Relaxed crystal structures

ZnPd7Se16O40 (P-1), relaxed in HSE06+D3:
{"group": "P-1", "cell": {"a": 9.026, "b": 9.165, "c": 11.967, "alpha": 76.95, "beta": 77.27, "gamma": 74.08}, "sites": [["Zn", "1a", 0, 0, 0], ["Pd", "1e", 0.5, 0.5, 0], ["Pd", "1f", 0.5, 0, 0.5], ["Pd", "1g", 0, 0.5, 0.5], ["Pd", "2i", 0.2471, 0.7489, 0.4994], ["Pd", "2i", 0.2567, 0.2544, 0.0007], ["Se", "2i", 0.0411, 0.6326, 0.1404], ["Se", "2i", 0.052, 0.1359, 0.6416], ["Se", "2i", 0.1075, 0.6998, 0.8607], ["Se", "2i", 0.1185, 0.202, 0.3614], ["Se", "2i", 0.3778, 0.7981, 0.1397], ["Se", "2i", 0.3872, 0.2982, 0.6401], ["Se", "2i", 0.4427, 0.8652, 0.8597], ["Se", "2i", 0.4531, 0.3652, 0.3601], ["O", "2i", 0.0313, 0.82, 0.1297], ["O", "2i", 0.0543, 0.3218, 0.6296], ["O", "2i", 0.0689, 0.8018, 0.6291], ["O", "2i", 0.0786, 0.3119, 0.1288], ["O", "2i", 0.0896, 0.8813, 0.8717], ["O", "2i", 0.1145, 0.3816, 0.3716], ["O", "2i", 0.1296, 0.8624, 0.369], ["O", "2i", 0.1387, 0.3718, 0.8721], ["O", "2i", 0.1491, 0.6017, 0.0007], ["O", "2i", 0.1547, 0.0991, 0.5014], ["O", "2i", 0.3336, 0.9011, 0.9997], ["O", "2i", 0.3496, 0.3997, 0.5001], ["O", "2i", 0.3656, 0.6355, 0.6293], ["O", "2i", 0.3771, 0.1344, 0.1285], ["O", "2i", 0.3847, 0.618, 0.129], ["O", "2i", 0.3934, 0.1178, 0.6303], ["O", "2i", 0.4258, 0.6959, 0.3698], ["O", "2i", 0.4355, 0.1947, 0.8728], ["O", "2i", 0.4433, 0.679, 0.8709], ["O", "2i", 0.4527, 0.1794, 0.3699]]}

Pd8SiSe15O40 (P1), relaxed in HSE06+D3:
{"group": "P1", "cell": {"a": 9.059, "b": 11.955, "c": 9.046, "alpha": 77.14, "beta": 75.78, "gamma": 77.08}, "sites": [["Pd", "1a", 0, 0, 0], ["Pd", "1a", 0.248, 0.0029, 0.2488], ["Pd", "1a", 0.4989, 0.0015, 0.4992], ["Pd", "1a", 0.7494, 0.0007, 0.7506], ["Pd", "1a", 0.5047, 0.4974, 0.0036], ["Pd", "1a", 0.7521, 0.4998, 0.2507], ["Pd", "1a", -0.002, 0.5003, 0.4964], ["Pd", "1a", 0.2459, 0.4985, 0.7435], ["Si", "1a", 0.2396, 0.3938, 0.0598], ["Se", "1a", 0.2939, 0.1428, 0.8864], ["Se", "1a", 0.6355, 0.1406, 0.0475], ["Se", "1a", 0.8696, 0.3591, 0.956], ["Se", "1a", 0.7023, 0.3603, 0.6146], ["Se", "1a", 0.7957, 0.141, 0.3855], ["Se", "1a", 0.1343, 0.1433, 0.5436], ["Se", "1a", 0.3618, 0.3603, 0.4457], ["Se", "1a", 0.7034, 0.8603, 0.1151], ["Se", "1a", 0.7984, 0.6393, 0.8865], ["Se", "1a", 0.1351, 0.6411, 0.0445], ["Se", "1a", 0.3646, 0.8617, 0.9533], ["Se", "1a", 0.202, 0.8626, 0.6131], ["Se", "1a", 0.2938, 0.6405, 0.3816], ["Se", "1a", 0.6341, 0.6404, 0.5463], ["Se", "1a", 0.8636, 0.8607, 0.454], ["O", "1a", 0.6009, 0.0002, 0.1495], ["O", "1a", 0.3972, 0.0013, 0.8521], ["O", "1a", 0.3956, 0.3594, 0.1159], ["O", "1a", 0.1142, 0.1303, 0.8857], ["O", "1a", 0.6359, 0.1305, 0.8664], ["O", "1a", 0.868, 0.3701, 0.1365], ["O", "1a", 0.1974, 0.3612, 0.9189], ["O", "1a", 0.2993, 0.1332, 0.0731], ["O", "1a", 0.3213, 0.1319, 0.5494], ["O", "1a", 0.175, 0.3711, 0.4416], ["O", "1a", 0.1, 0.0028, 0.6464], ["O", "1a", 0.8981, 0.0006, 0.3516], ["O", "1a", 0.883, 0.3712, 0.6134], ["O", "1a", 0.615, 0.1307, 0.3857], ["O", "1a", 0.1335, 0.1337, 0.3626], ["O", "1a", 0.3621, 0.3714, 0.6267], ["O", "1a", 0.6959, 0.3711, 0.4277], ["O", "1a", 0.8011, 0.1307, 0.5727], ["O", "1a", 0.8225, 0.1294, 0.0533], ["O", "1a", 0.6826, 0.3705, 0.9487], ["O", "1a", 0.114, 0.4953, 0.1363], ["O", "1a", 0.902, 0.4998, 0.8516], ["O", "1a", 0.8845, 0.8703, 0.1144], ["O", "1a", 0.617, 0.6279, 0.8899], ["O", "1a", 0.1355, 0.6289, 0.8637], ["O", "1a", 0.3625, 0.8721, 0.1347], ["O", "1a", 0.6976, 0.8706, 0.928], ["O", "1a", 0.807, 0.6289, 0.0729], ["O", "1a", 0.8209, 0.6294, 0.5526], ["O", "1a", 0.6768, 0.8711, 0.4485], ["O", "1a", 0.599, 0.5005, 0.6496], ["O", "1a", 0.3968, 0.5012, 0.345], ["O", "1a", 0.3831, 0.8721, 0.6129], ["O", "1a", 0.1134, 0.6298, 0.3805], ["O", "1a", 0.6349, 0.6295, 0.3654], ["O", "1a", 0.8635, 0.8709, 0.635], ["O", "1a", 0.1964, 0.8723, 0.4264], ["O", "1a", 0.2987, 0.6288, 0.5693], ["O", "1a", 0.3226, 0.6283, 0.0509], ["O", "1a", 0.1778, 0.8699, 0.9474]]}

PbPd8O2(Se2O5)7(SeO3) (P1), relaxed in HSE06+D3:
{"group": "P1", "cell": {"a": 9.151, "b": 12.074, "c": 9.179, "alpha": 77.04, "beta": 73.92, "gamma": 77.08}, "sites": [["Pd", "1a", 0, 0, 0], ["Pd", "1a", 0.2528, -0.008, 0.255], ["Pd", "1a", 0.5021, -0.0069, 0.5035], ["Pd", "1a", 0.7504, -0.0026, 0.7487], ["Pd", "1a", 0.4926, 0.4952, -0.0017], ["Pd", "1a", 0.744, 0.4983, 0.2416], ["Pd", "1a", 0.0024, 0.497, 0.4987], ["Pd", "1a", 0.2501, 0.4885, 0.7488], ["Pb", "1a", 0.1424, 0.3339, 0.1727], ["Se", "1a", 0.3003, 0.1353, 0.8891], ["Se", "1a", 0.6359, 0.1373, 0.0455], ["Se", "1a", 0.8588, 0.3606, 0.939], ["Se", "1a", 0.7049, 0.3567, 0.6056], ["Se", "1a", 0.7978, 0.1332, 0.3855], ["Se", "1a", 0.139, 0.1279, 0.559], ["Se", "1a", 0.3701, 0.3572, 0.4462], ["Se", "1a", 0.7028, 0.8601, 0.1119], ["Se", "1a", 0.7861, 0.6382, 0.8785], ["Se", "1a", 0.1267, 0.6384, 0.0448], ["Se", "1a", 0.3625, 0.8575, 0.9549], ["Se", "1a", 0.2071, 0.8514, 0.6189], ["Se", "1a", 0.3, 0.6355, 0.3894], ["Se", "1a", 0.6364, 0.6342, 0.5427], ["Se", "1a", 0.8649, 0.8562, 0.4526], ["O", "1a", 0.5987, -0.0011, 0.1484], ["O", "1a", 0.4034, -0.0035, 0.8541], ["O", "1a", 0.3907, 0.3773, 0.1136], ["O", "1a", 0.1204, 0.1271, 0.889], ["O", "1a", 0.6408, 0.1264, 0.8662], ["O", "1a", 0.853, 0.3706, 0.1199], ["O", "1a", 0.1966, 0.3683, 0.9042], ["O", "1a", 0.2988, 0.1231, 0.076], ["O", "1a", 0.3239, 0.1203, 0.5596], ["O", "1a", 0.1824, 0.3675, 0.4488], ["O", "1a", 0.1016, -0.0102, 0.6581], ["O", "1a", 0.9019, -0.0048, 0.3492], ["O", "1a", 0.8847, 0.3669, 0.6029], ["O", "1a", 0.618, 0.1224, 0.3905], ["O", "1a", 0.1437, 0.1177, 0.3788], ["O", "1a", 0.3714, 0.3631, 0.6248], ["O", "1a", 0.7042, 0.3671, 0.42], ["O", "1a", 0.8025, 0.1249, 0.5693], ["O", "1a", 0.8205, 0.1284, 0.0502], ["O", "1a", 0.6749, 0.3676, 0.937], ["O", "1a", 0.0672, 0.5231, 0.1654], ["O", "1a", 0.8928, 0.4997, 0.8413], ["O", "1a", 0.881, 0.8719, 0.1103], ["O", "1a", 0.6087, 0.6254, 0.8765], ["O", "1a", 0.1355, 0.6152, 0.8664], ["O", "1a", 0.3607, 0.8655, 0.1348], ["O", "1a", 0.6997, 0.8699, 0.9273], ["O", "1a", 0.7811, 0.6292, 0.0642], ["O", "1a", 0.8214, 0.6248, 0.5458], ["O", "1a", 0.6802, 0.8661, 0.4476], ["O", "1a", 0.6012, 0.4944, 0.6436], ["O", "1a", 0.4017, 0.497, 0.348], ["O", "1a", 0.3856, 0.8638, 0.6162], ["O", "1a", 0.1187, 0.6279, 0.3992], ["O", "1a", 0.6381, 0.6252, 0.3636], ["O", "1a", 0.8601, 0.8679, 0.6313], ["O", "1a", 0.204, 0.8631, 0.4339], ["O", "1a", 0.3064, 0.6214, 0.5746], ["O", "1a", 0.3162, 0.6242, 0.0491], ["O", "1a", 0.1784, 0.8729, 0.9483]]}

PbPd8O2(Se2O5)7(SeO3) (P1), no spin, relaxed in HSE06+D3:
{"group": "P1", "cell": {"a": 9.074, "b": 11.841, "c": 9.083, "alpha": 75.97, "beta": 75.34, "gamma": 77.17}, "sites": [["Pd", "1a", 0, 0, 0], ["Pd", "1a", 0.246, 0.007, 0.251], ["Pd", "1a", 0.5017, -0.0014, 0.5052], ["Pd", "1a", 0.7515, -0.0022, 0.7549], ["Pd", "1a", 0.4997, 0.4851, 0.0208], ["Pd", "1a", 0.7532, 0.4926, 0.2537], ["Pd", "1a", 0.0026, 0.4934, 0.5045], ["Pd", "1a", 0.2454, 0.4827, 0.7575], ["Pb", "1a", 0.2044, 0.3284, 0.1446], ["Se", "1a", 0.2877, 0.1577, 0.8794], ["Se", "1a", 0.6376, 0.1383, 0.0509], ["Se", "1a", 0.8707, 0.3524, 0.9584], ["Se", "1a", 0.7055, 0.3492, 0.6212], ["Se", "1a", 0.7985, 0.1401, 0.3866], ["Se", "1a", 0.139, 0.1498, 0.5474], ["Se", "1a", 0.3738, 0.356, 0.4483], ["Se", "1a", 0.7052, 0.8546, 0.1207], ["Se", "1a", 0.7878, 0.6359, 0.8877], ["Se", "1a", 0.1306, 0.6268, 0.0571], ["Se", "1a", 0.3592, 0.866, 0.9583], ["Se", "1a", 0.2018, 0.8616, 0.6187], ["Se", "1a", 0.2957, 0.6394, 0.3971], ["Se", "1a", 0.6367, 0.632, 0.5506], ["Se", "1a", 0.8649, 0.8563, 0.4611], ["O", "1a", 0.6001, -0.0047, 0.154], ["O", "1a", 0.3949, 0.0073, 0.8634], ["O", "1a", 0.4141, 0.3493, 0.1628], ["O", "1a", 0.113, 0.1351, 0.88], ["O", "1a", 0.6429, 0.1289, 0.8692], ["O", "1a", 0.8755, 0.3615, 0.1397], ["O", "1a", 0.1878, 0.3404, 0.9166], ["O", "1a", 0.2913, 0.1403, 0.0743], ["O", "1a", 0.3253, 0.1312, 0.5536], ["O", "1a", 0.1834, 0.3641, 0.4437], ["O", "1a", 0.0985, 0.0076, 0.6356], ["O", "1a", 0.9025, -0.0014, 0.3558], ["O", "1a", 0.8866, 0.3604, 0.6178], ["O", "1a", 0.6186, 0.1284, 0.3879], ["O", "1a", 0.1465, 0.1508, 0.3541], ["O", "1a", 0.3641, 0.3609, 0.633], ["O", "1a", 0.7003, 0.3614, 0.4338], ["O", "1a", 0.8056, 0.1284, 0.5731], ["O", "1a", 0.8232, 0.1263, 0.0613], ["O", "1a", 0.6826, 0.3603, 0.9618], ["O", "1a", 0.0781, 0.4977, 0.1725], ["O", "1a", 0.8962, 0.496, 0.8547], ["O", "1a", 0.885, 0.8677, 0.1187], ["O", "1a", 0.609, 0.6202, 0.89], ["O", "1a", 0.1336, 0.609, 0.8782], ["O", "1a", 0.3472, 0.8727, 0.1437], ["O", "1a", 0.6966, 0.8671, 0.9346], ["O", "1a", 0.7942, 0.6262, 0.0737], ["O", "1a", 0.8228, 0.6224, 0.5575], ["O", "1a", 0.6782, 0.8678, 0.4556], ["O", "1a", 0.6024, 0.4896, 0.6552], ["O", "1a", 0.4018, 0.5011, 0.3573], ["O", "1a", 0.3812, 0.8702, 0.6227], ["O", "1a", 0.1158, 0.6281, 0.3976], ["O", "1a", 0.6388, 0.6226, 0.3698], ["O", "1a", 0.8642, 0.8669, 0.641], ["O", "1a", 0.2011, 0.8719, 0.4313], ["O", "1a", 0.3014, 0.6229, 0.5851], ["O", "1a", 0.3176, 0.6127, 0.0674], ["O", "1a", 0.1765, 0.8736, 0.9417]]}

SrPd7Se16O40 (P-1), relaxed in HSE06+D3:
{"group": "P-1", "cell": {"a": 8.967, "b": 9.351, "c": 12.066, "alpha": 77.51, "beta": 77.34, "gamma": 74.6}, "sites": [["Sr", "1a", 0, 0, 0], ["Pd", "1e", 0.5, 0.5, 0], ["Pd", "1f", 0.5, 0, 0.5], ["Pd", "1g", 0, 0.5, 0.5], ["Pd", "2i", 0.2498, 0.7476, 0.4975], ["Pd", "2i", 0.2458, 0.2532, 0.0004], ["Se", "2i", 0.0561, 0.6158, 0.1417], ["Se", "2i", 0.0485, 0.145, 0.6408], ["Se", "2i", 0.1236, 0.6817, 0.8554], ["Se", "2i", 0.1154, 0.2044, 0.3641], ["Se", "2i", 0.3874, 0.7945, 0.1394], ["Se", "2i", 0.3852, 0.2949, 0.6401], ["Se", "2i", 0.4539, 0.859, 0.8612], ["Se", "2i", 0.4521, 0.3601, 0.3635], ["O", "2i", 0.0569, 0.7914, 0.1468], ["O", "2i", 0.0533, 0.3266, 0.626], ["O", "2i", 0.0726, 0.7988, 0.6266], ["O", "2i", 0.0701, 0.3137, 0.1284], ["O", "2i", 0.1265, 0.8578, 0.8501], ["O", "2i", 0.1139, 0.3806, 0.3734], ["O", "2i", 0.1327, 0.8587, 0.3693], ["O", "2i", 0.1293, 0.3714, 0.8735], ["O", "2i", 0.1608, 0.5982, -0.0008], ["O", "2i", 0.1517, 0.1043, 0.5022], ["O", "2i", 0.3382, 0.8909, 1.0002], ["O", "2i", 0.3485, 0.3952, 0.5022], ["O", "2i", 0.3668, 0.6364, 0.6262], ["O", "2i", 0.3682, 0.1323, 0.1241], ["O", "2i", 0.4012, 0.6165, 0.1301], ["O", "2i", 0.3939, 0.1178, 0.6291], ["O", "2i", 0.4283, 0.6954, 0.3682], ["O", "2i", 0.4267, 0.1899, 0.8754], ["O", "2i", 0.4636, 0.6758, 0.8701], ["O", "2i", 0.4537, 0.1776, 0.3725]]}

Pd8HfO(Se2O5)6(Se2O6)(SeO3) (P1), relaxed in r2SCAN+rVV10:
{"group": "P1", "cell": {"a": 8.965, "b": 11.851, "c": 8.977, "alpha": 76.73, "beta": 76.94, "gamma": 77.65}, "sites": [["Pd", "1a", 0, 0, 0], ["Pd", "1a", 0.2415, 0.0036, 0.2531], ["Pd", "1a", 0.4997, -0.0059, 0.5055], ["Pd", "1a", 0.7499, -0.0055, 0.7574], ["Pd", "1a", 0.5015, 0.4834, 0.0189], ["Pd", "1a", 0.7583, 0.486, 0.256], ["Pd", "1a", -0.0027, 0.4872, 0.4962], ["Pd", "1a", 0.2392, 0.4786, 0.7521], ["Hf", "1a", 0.1879, 0.3204, 0.1582], ["Se", "1a", 0.2832, 0.1649, 0.8827], ["Se", "1a", 0.6344, 0.1372, 0.0547], ["Se", "1a", 0.8771, 0.3458, 0.9607], ["Se", "1a", 0.7001, 0.3438, 0.6233], ["Se", "1a", 0.7973, 0.1362, 0.387], ["Se", "1a", 0.1338, 0.1445, 0.5527], ["Se", "1a", 0.3686, 0.3496, 0.4379], ["Se", "1a", 0.7054, 0.8522, 0.1237], ["Se", "1a", 0.7943, 0.6314, 0.8902], ["Se", "1a", 0.134, 0.6257, 0.0481], ["Se", "1a", 0.3611, 0.8675, 0.9555], ["Se", "1a", 0.2005, 0.8548, 0.62], ["Se", "1a", 0.2905, 0.6344, 0.3873], ["Se", "1a", 0.6325, 0.6273, 0.5516], ["Se", "1a", 0.8648, 0.8511, 0.4623], ["O", "1a", 0.5962, -0.0066, 0.156], ["O", "1a", 0.3956, 0.0091, 0.8681], ["O", "1a", 0.389, 0.3512, 0.1377], ["O", "1a", 0.1089, 0.1372, 0.8747], ["O", "1a", 0.6403, 0.1284, 0.8692], ["O", "1a", 0.8954, 0.3536, 0.1455], ["O", "1a", 0.1875, 0.3389, 0.9263], ["O", "1a", 0.2808, 0.1445, 0.0831], ["O", "1a", 0.3243, 0.1273, 0.5565], ["O", "1a", 0.1746, 0.3588, 0.4177], ["O", "1a", 0.0935, 0.0022, 0.6369], ["O", "1a", 0.9034, -0.006, 0.3578], ["O", "1a", 0.8847, 0.3551, 0.6214], ["O", "1a", 0.614, 0.1249, 0.3852], ["O", "1a", 0.1372, 0.1501, 0.3548], ["O", "1a", 0.3489, 0.3524, 0.6272], ["O", "1a", 0.6921, 0.3564, 0.4323], ["O", "1a", 0.8051, 0.1259, 0.5773], ["O", "1a", 0.8236, 0.1246, 0.07], ["O", "1a", 0.6842, 0.3547, 0.9716], ["O", "1a", 0.0947, 0.4911, 0.1468], ["O", "1a", 0.9017, 0.4893, 0.8562], ["O", "1a", 0.888, 0.8666, 0.1238], ["O", "1a", 0.612, 0.6175, 0.8905], ["O", "1a", 0.1366, 0.6133, 0.8624], ["O", "1a", 0.3495, 0.8694, 0.1466], ["O", "1a", 0.695, 0.8626, 0.9348], ["O", "1a", 0.8059, 0.6205, 0.0793], ["O", "1a", 0.8222, 0.6161, 0.5619], ["O", "1a", 0.6753, 0.8627, 0.4519], ["O", "1a", 0.5953, 0.4849, 0.6584], ["O", "1a", 0.3998, 0.4938, 0.3488], ["O", "1a", 0.3828, 0.8647, 0.6264], ["O", "1a", 0.1086, 0.6215, 0.3811], ["O", "1a", 0.6324, 0.6165, 0.368], ["O", "1a", 0.8646, 0.8616, 0.6459], ["O", "1a", 0.197, 0.8653, 0.4295], ["O", "1a", 0.2965, 0.6175, 0.5783], ["O", "1a", 0.324, 0.6159, 0.0602], ["O", "1a", 0.1744, 0.874, 0.9357]]}

Pd8SnSe15O40 (P1), relaxed in HSE06+D3:
{"group": "P1", "cell": {"a": 9.11, "b": 11.752, "c": 9.077, "alpha": 75.84, "beta": 74.96, "gamma": 77.39}, "sites": [["Pd", "1a", 0, 0, 0], ["Pd", "1a", 0.2442, 0.0079, 0.252], ["Pd", "1a", 0.5004, -0.0006, 0.5054], ["Pd", "1a", 0.7504, -0.0033, 0.7563], ["Pd", "1a", 0.4989, 0.4797, 0.0222], ["Pd", "1a", 0.7493, 0.4909, 0.2547], ["Pd", "1a", 0.0009, 0.4918, 0.5058], ["Pd", "1a", 0.2457, 0.4795, 0.7602], ["Sn", "1a", 0.2136, 0.3149, 0.1473], ["Se", "1a", 0.2863, 0.1649, 0.8796], ["Se", "1a", 0.6373, 0.1372, 0.0534], ["Se", "1a", 0.8668, 0.3497, 0.9581], ["Se", "1a", 0.7017, 0.347, 0.6239], ["Se", "1a", 0.7981, 0.1416, 0.3869], ["Se", "1a", 0.1393, 0.1572, 0.5454], ["Se", "1a", 0.3751, 0.3548, 0.4484], ["Se", "1a", 0.7057, 0.8515, 0.122], ["Se", "1a", 0.7859, 0.6349, 0.8883], ["Se", "1a", 0.1292, 0.6113, 0.0675], ["Se", "1a", 0.3564, 0.8668, 0.9595], ["Se", "1a", 0.1973, 0.8643, 0.6194], ["Se", "1a", 0.2933, 0.6398, 0.3987], ["Se", "1a", 0.6357, 0.6317, 0.5518], ["Se", "1a", 0.8635, 0.8559, 0.4613], ["O", "1a", 0.6007, -0.0076, 0.1569], ["O", "1a", 0.3922, 0.0079, 0.8666], ["O", "1a", 0.4091, 0.3408, 0.1622], ["O", "1a", 0.1134, 0.1386, 0.8823], ["O", "1a", 0.6421, 0.1278, 0.8717], ["O", "1a", 0.8653, 0.3584, 0.1401], ["O", "1a", 0.1955, 0.3337, 0.9267], ["O", "1a", 0.2928, 0.1426, 0.0771], ["O", "1a", 0.3248, 0.1343, 0.5506], ["O", "1a", 0.1843, 0.362, 0.4487], ["O", "1a", 0.0968, 0.0135, 0.6271], ["O", "1a", 0.9019, -0.0008, 0.3557], ["O", "1a", 0.8831, 0.3581, 0.6177], ["O", "1a", 0.6192, 0.1293, 0.3878], ["O", "1a", 0.1495, 0.1627, 0.3458], ["O", "1a", 0.366, 0.359, 0.6337], ["O", "1a", 0.6955, 0.3594, 0.4364], ["O", "1a", 0.8039, 0.1289, 0.5741], ["O", "1a", 0.8227, 0.1259, 0.0617], ["O", "1a", 0.6807, 0.3567, 0.9564], ["O", "1a", 0.0862, 0.4732, 0.173], ["O", "1a", 0.8942, 0.4944, 0.8542], ["O", "1a", 0.8852, 0.8658, 0.1177], ["O", "1a", 0.6075, 0.6183, 0.8932], ["O", "1a", 0.1325, 0.603, 0.8847], ["O", "1a", 0.3423, 0.8721, 0.1469], ["O", "1a", 0.6957, 0.8647, 0.9362], ["O", "1a", 0.7951, 0.624, 0.0742], ["O", "1a", 0.8216, 0.6218, 0.557], ["O", "1a", 0.6767, 0.8676, 0.4584], ["O", "1a", 0.6001, 0.4886, 0.6572], ["O", "1a", 0.4009, 0.5013, 0.3577], ["O", "1a", 0.3768, 0.8715, 0.6223], ["O", "1a", 0.115, 0.6267, 0.3971], ["O", "1a", 0.6377, 0.6223, 0.371], ["O", "1a", 0.864, 0.8659, 0.6413], ["O", "1a", 0.1975, 0.8716, 0.4323], ["O", "1a", 0.2959, 0.6225, 0.5876], ["O", "1a", 0.3144, 0.6041, 0.0734], ["O", "1a", 0.1745, 0.8726, 0.9431]]}

Pd8GeSe15O40 (P1), relaxed in HSE06+D3:
{"group": "P1", "cell": {"a": 9.148, "b": 11.729, "c": 9.141, "alpha": 76.94, "beta": 74.88, "gamma": 77.44}, "sites": [["Pd", "1a", 0, 0, 0], ["Pd", "1a", 0.2429, 0.0166, 0.2566], ["Pd", "1a", 0.502, 0.0029, 0.506], ["Pd", "1a", 0.7493, 0.0006, 0.7536], ["Pd", "1a", 0.5035, 0.4859, 0.0027], ["Pd", "1a", 0.7505, 0.496, 0.2472], ["Pd", "1a", 0.0015, 0.4984, 0.4988], ["Pd", "1a", 0.2524, 0.4899, 0.7385], ["Ge", "1a", 0.2428, 0.3364, 0.0746], ["Se", "1a", 0.288, 0.1578, 0.8768], ["Se", "1a", 0.6391, 0.1411, 0.0509], ["Se", "1a", 0.8669, 0.3549, 0.9479], ["Se", "1a", 0.7034, 0.3553, 0.6136], ["Se", "1a", 0.7995, 0.1443, 0.388], ["Se", "1a", 0.1376, 0.1506, 0.555], ["Se", "1a", 0.37, 0.3578, 0.4399], ["Se", "1a", 0.7051, 0.8561, 0.1166], ["Se", "1a", 0.7903, 0.6392, 0.8846], ["Se", "1a", 0.1328, 0.6065, 0.0581], ["Se", "1a", 0.3557, 0.865, 0.9671], ["Se", "1a", 0.2045, 0.8643, 0.6179], ["Se", "1a", 0.2972, 0.6425, 0.3842], ["Se", "1a", 0.6377, 0.6396, 0.5434], ["Se", "1a", 0.8642, 0.8595, 0.4571], ["O", "1a", 0.6015, -0.0024, 0.1528], ["O", "1a", 0.3926, 0.0094, 0.8776], ["O", "1a", 0.4104, 0.3423, 0.1172], ["O", "1a", 0.1146, 0.1356, 0.8818], ["O", "1a", 0.6378, 0.1312, 0.8719], ["O", "1a", 0.8561, 0.3637, 0.1297], ["O", "1a", 0.1996, 0.3485, 0.897], ["O", "1a", 0.2692, 0.1646, 0.0779], ["O", "1a", 0.3242, 0.1341, 0.56], ["O", "1a", 0.1812, 0.3672, 0.4512], ["O", "1a", 0.1, 0.0064, 0.6504], ["O", "1a", 0.9024, 0.0016, 0.3537], ["O", "1a", 0.8833, 0.3666, 0.6099], ["O", "1a", 0.6207, 0.1325, 0.3886], ["O", "1a", 0.1391, 0.1473, 0.3718], ["O", "1a", 0.3786, 0.3665, 0.6173], ["O", "1a", 0.7002, 0.3654, 0.4274], ["O", "1a", 0.8029, 0.1318, 0.5744], ["O", "1a", 0.8249, 0.1289, 0.0545], ["O", "1a", 0.6839, 0.3626, 0.9368], ["O", "1a", 0.1098, 0.4586, 0.1474], ["O", "1a", 0.8965, 0.499, 0.847], ["O", "1a", 0.8843, 0.8679, 0.1145], ["O", "1a", 0.6111, 0.6251, 0.8903], ["O", "1a", 0.1349, 0.6086, 0.8737], ["O", "1a", 0.3431, 0.8782, 0.148], ["O", "1a", 0.697, 0.8689, 0.9318], ["O", "1a", 0.7995, 0.6274, 0.0691], ["O", "1a", 0.8227, 0.6293, 0.5492], ["O", "1a", 0.6785, 0.8717, 0.4528], ["O", "1a", 0.6016, 0.4979, 0.6471], ["O", "1a", 0.4007, 0.5024, 0.3429], ["O", "1a", 0.3822, 0.874, 0.6233], ["O", "1a", 0.1178, 0.6307, 0.3875], ["O", "1a", 0.6413, 0.6283, 0.3639], ["O", "1a", 0.8635, 0.8702, 0.6362], ["O", "1a", 0.2046, 0.8792, 0.4306], ["O", "1a", 0.3036, 0.6296, 0.5698], ["O", "1a", 0.3159, 0.6073, 0.0606], ["O", "1a", 0.1764, 0.8708, 0.9494]]}

Pd8SiSe15O40 (P1), relaxed in HSE06+D3:
{"group": "P1", "cell": {"a": 9.195, "b": 11.701, "c": 9.176, "alpha": 76.95, "beta": 74.63, "gamma": 77.38}, "sites": [["Pd", "1a", 0, 0, 0], ["Pd", "1a", 0.2401, 0.0198, 0.259], ["Pd", "1a", 0.5015, 0.0042, 0.5072], ["Pd", "1a", 0.748, 0.0017, 0.7552], ["Pd", "1a", 0.5046, 0.4823, -0.0049], ["Pd", "1a", 0.7485, 0.4971, 0.2473], ["Pd", "1a", 0.0006, 0.5, 0.4984], ["Pd", "1a", 0.2547, 0.4884, 0.7347], ["Si", "1a", 0.2489, 0.3296, 0.0583], ["Se", "1a", 0.2875, 0.1585, 0.8746], ["Se", "1a", 0.6401, 0.143, 0.0513], ["Se", "1a", 0.8667, 0.3554, 0.9467], ["Se", "1a", 0.7034, 0.3564, 0.6129], ["Se", "1a", 0.7984, 0.1459, 0.3899], ["Se", "1a", 0.1365, 0.1515, 0.5581], ["Se", "1a", 0.3689, 0.3587, 0.4368], ["Se", "1a", 0.7052, 0.8572, 0.1174], ["Se", "1a", 0.7882, 0.6401, 0.8865], ["Se", "1a", 0.133, 0.5892, 0.0626], ["Se", "1a", 0.3531, 0.8647, 0.9715], ["Se", "1a", 0.2048, 0.8652, 0.6188], ["Se", "1a", 0.2959, 0.6438, 0.3835], ["Se", "1a", 0.6378, 0.6413, 0.5429], ["Se", "1a", 0.8631, 0.8606, 0.4585], ["O", "1a", 0.6023, -0.0011, 0.154], ["O", "1a", 0.391, 0.0093, 0.8824], ["O", "1a", 0.4093, 0.3377, 0.0824], ["O", "1a", 0.1153, 0.136, 0.8808], ["O", "1a", 0.636, 0.132, 0.8741], ["O", "1a", 0.8478, 0.3644, 0.1292], ["O", "1a", 0.2079, 0.3468, 0.8926], ["O", "1a", 0.2591, 0.1733, 0.0783], ["O", "1a", 0.323, 0.1354, 0.5608], ["O", "1a", 0.1804, 0.3688, 0.4529], ["O", "1a", 0.0999, 0.0067, 0.6543], ["O", "1a", 0.9011, 0.0029, 0.3548], ["O", "1a", 0.8828, 0.3678, 0.6075], ["O", "1a", 0.6204, 0.1341, 0.3909], ["O", "1a", 0.1357, 0.148, 0.3769], ["O", "1a", 0.3827, 0.3661, 0.6119], ["O", "1a", 0.6999, 0.3664, 0.4275], ["O", "1a", 0.8014, 0.1329, 0.5758], ["O", "1a", 0.8259, 0.1296, 0.0521], ["O", "1a", 0.6873, 0.3612, 0.929], ["O", "1a", 0.1232, 0.4348, 0.1398], ["O", "1a", 0.895, 0.5, 0.8467], ["O", "1a", 0.884, 0.8682, 0.1147], ["O", "1a", 0.6095, 0.6255, 0.8959], ["O", "1a", 0.1333, 0.601, 0.8774], ["O", "1a", 0.339, 0.8802, 0.1512], ["O", "1a", 0.6969, 0.8697, 0.9333], ["O", "1a", 0.7997, 0.6278, 0.0697], ["O", "1a", 0.8219, 0.6308, 0.5487], ["O", "1a", 0.6781, 0.873, 0.4548], ["O", "1a", 0.6015, 0.4995, 0.6462], ["O", "1a", 0.3996, 0.5035, 0.3403], ["O", "1a", 0.3817, 0.8749, 0.6234], ["O", "1a", 0.1173, 0.6322, 0.3874], ["O", "1a", 0.6419, 0.6301, 0.364], ["O", "1a", 0.8624, 0.8714, 0.6369], ["O", "1a", 0.2042, 0.8816, 0.432], ["O", "1a", 0.3023, 0.6304, 0.5683], ["O", "1a", 0.3129, 0.5975, 0.0615], ["O", "1a", 0.1759, 0.87, 0.9521]]}
